Relaxed structures: P212121 KAs(010) on P63/mmc WSe2(0001)

1 cell of KAs(010) on 8 of WSe2(0001), with [100] along [11-20]; the film is strained by +3.1% and −1.1% in the plane and −0.6% along its normal. The learned potential PET-MAD placed the film on the substrate, for up to three pairs of terminations. DFT then relaxed up to 6 Å on each side of the interface, with the rest of the substrate held and the rest of the film rigid, and the same atoms of each slab alone.

The interface (28 As, 28 K, 64 Se and 32 W atoms), relaxed in r2SCAN+rVV10:
152
Lattice="6.5986 0 0 0 11.4292 0 0 0 64" pbc="T T F"
Se 1.656 0.946 7.097
Se 4.955 0.946 7.097
Se 0.006 3.803 7.097
Se 3.306 3.803 7.097
Se 1.656 6.66 7.097
Se 4.955 6.66 7.097
Se 0.006 9.518 7.097
Se 3.306 9.518 7.097
W 0.004 1.898 8.76
W 3.303 1.898 8.76
W 1.653 4.755 8.76
W 4.953 4.755 8.76
W 0.004 7.613 8.76
W 3.303 7.613 8.76
W 1.653 10.47 8.76
W 4.953 10.47 8.76
Se 1.653 0.945 10.421
Se 4.953 0.945 10.421
Se 0.004 3.803 10.421
Se 3.303 3.803 10.421
Se 1.653 6.66 10.421
Se 4.953 6.66 10.421
Se 0.004 9.517 10.421
Se 3.303 9.517 10.421
Se 0 1.905 13.736
Se 3.299 1.905 13.736
Se 1.65 4.762 13.736
Se 4.949 4.762 13.736
Se 0 7.619 13.736
Se 3.299 7.619 13.736
Se 1.65 10.477 13.736
Se 4.949 10.477 13.736
W 1.65 0.952 15.403
W 4.949 0.952 15.403
W 0 3.81 15.403
W 3.299 3.81 15.403
W 1.65 6.667 15.403
W 4.949 6.667 15.403
W 0 9.524 15.403
W 3.299 9.524 15.403
Se 0 1.905 17.069
Se 3.299 1.905 17.069
Se 1.65 4.762 17.069
Se 4.949 4.762 17.069
Se 0 7.619 17.069
Se 3.299 7.619 17.069
Se 1.65 10.477 17.069
Se 4.949 10.477 17.069
Se 1.65 0.952 20.278
Se 4.949 0.952 20.278
Se 0 3.81 20.278
Se 3.299 3.81 20.278
Se 1.65 6.667 20.278
Se 4.949 6.667 20.278
Se 0 9.524 20.278
Se 3.299 9.524 20.278
W 0 1.905 21.944
W 3.299 1.905 21.944
W 1.65 4.762 21.944
W 4.949 4.762 21.944
W 0 7.619 21.944
W 3.299 7.619 21.944
W 1.65 10.477 21.944
W 4.949 10.477 21.944
Se 1.65 0.952 23.611
Se 4.949 0.952 23.611
Se 0 3.81 23.611
Se 3.299 3.81 23.611
Se 1.65 6.667 23.611
Se 4.949 6.667 23.611
Se 0 9.524 23.611
Se 3.299 9.524 23.611
Se 3.265 1.907 26.891
Se 6.558 1.907 26.889
Se 1.611 4.757 26.888
Se 4.915 4.76 26.892
Se 3.263 7.617 26.883
Se 6.558 7.618 26.88
Se 1.612 10.48 26.892
Se 4.911 10.479 26.884
W 1.607 6.665 28.547
W 4.913 0.949 28.56
W 1.61 0.966 28.556
W 3.262 3.811 28.557
W 6.563 3.807 28.564
W 4.914 6.666 28.557
W 3.269 9.522 28.552
W 6.551 9.52 28.552
Se 3.264 1.907 30.226
Se 6.559 1.904 30.23
Se 1.612 4.768 30.227
Se 4.913 4.764 30.228
Se 3.264 7.609 30.214
Se 6.555 7.614 30.224
Se 1.609 10.488 30.202
Se 4.912 10.471 30.231
K 1.703 8.644 32.902
K 3.363 5.152 33.475
As 5.01 7.991 33.749
As 0.069 6.199 34.263
As 3.414 8.578 35.608
K 3.017 0.561 35.751
As 1.777 6.718 36.003
K 0.071 9.462 36.052
As 6.217 1.079 36.9
K 4.928 6.061 37.127
K 1.234 3.831 37.359
As 4.503 2.72 37.685
As 1.187 0.144 38.598
K 4.439 10.421 38.811
K 1.704 8.072 39.07
As 2.936 1.8 39.354
As 5.034 7.506 40.206
K 6.268 2.357 40.491
K 3.466 4.683 40.793
As 0.159 5.843 40.947
As 3.469 8.414 41.909
K 0.165 9.572 42.065
K 2.97 0.467 42.361
As 1.734 6.751 42.651
As 6.245 1.032 43.505
K 5.003 6.18 43.791
K 1.207 3.862 44.088
As 4.508 2.69 44.238
As 1.221 0.135 45.214
K 4.512 10.4 45.361
K 1.704 8.072 45.665
As 2.936 1.8 45.95
As 5.034 7.506 46.802
K 6.268 2.357 47.087
K 3.466 4.683 47.388
As 0.159 5.843 47.543
As 3.469 8.414 48.505
K 0.165 9.572 48.66
K 2.97 0.467 48.957
As 1.734 6.751 49.247
As 6.245 1.032 50.101
K 5.003 6.18 50.386
K 1.207 3.862 50.684
As 4.502 2.703 50.845
As 1.22 0.161 51.821
K 4.506 10.464 52.051
K 1.794 8.099 52.171
As 2.953 1.824 52.59
As 5.229 7.55 53.311
K 6.33 2.422 53.626
K 3.475 4.837 53.819
As 0.282 5.866 54.124
As 3.611 8.473 54.931
K 0.49 9.701 55.052
As 1.914 6.828 55.813
K 5.292 6.556 56.874

The strained slab of P212121 KAs(010) alone (28 As and 28 K atoms), relaxed in r2SCAN+rVV10:
56
Lattice="6.5986 0 0 0 11.4292 0 0 0 38.4" pbc="T T F"
K 1.979 7.662 7.064
As 5.21 7.4 8.093
K 3.796 4.525 8.905
As 0.3 5.757 8.986
As 3.584 8.376 9.778
K 0.158 9.4 10.107
K 3.038 0.324 10.326
As 1.922 6.701 10.608
As 6.234 0.979 11.349
K 1.179 3.777 11.848
K 5.093 6.159 11.752
As 4.496 2.659 12.088
As 1.194 0.112 13.088
K 4.503 10.415 13.317
K 1.692 8.078 13.538
As 2.923 1.806 13.822
As 5.021 7.511 14.674
K 6.255 2.363 14.959
K 3.453 4.689 15.26
As 0.146 5.848 15.415
As 3.456 8.419 16.377
K 0.153 9.578 16.532
K 2.957 0.472 16.829
As 1.722 6.757 17.119
As 6.232 1.038 17.973
K 4.99 6.186 18.258
K 1.195 3.868 18.556
As 4.496 2.696 18.706
As 1.208 0.141 19.682
K 4.499 10.405 19.829
K 1.692 8.078 20.133
As 2.923 1.806 20.417
As 5.021 7.511 21.27
K 6.255 2.363 21.555
K 3.453 4.689 21.856
As 0.146 5.848 22.011
As 3.456 8.419 22.973
K 0.153 9.578 23.128
K 2.957 0.472 23.425
As 1.722 6.757 23.715
As 6.232 1.038 24.569
K 4.99 6.186 24.854
K 1.195 3.868 25.152
As 4.49 2.708 25.313
As 1.207 0.167 26.289
K 4.493 10.47 26.519
K 1.781 8.105 26.639
As 2.94 1.83 27.058
As 5.216 7.556 27.779
K 6.317 2.427 28.094
K 3.463 4.843 28.287
As 0.27 5.872 28.592
As 3.598 8.479 29.398
K 0.477 9.707 29.52
As 1.901 6.834 30.28
K 5.279 6.562 31.342
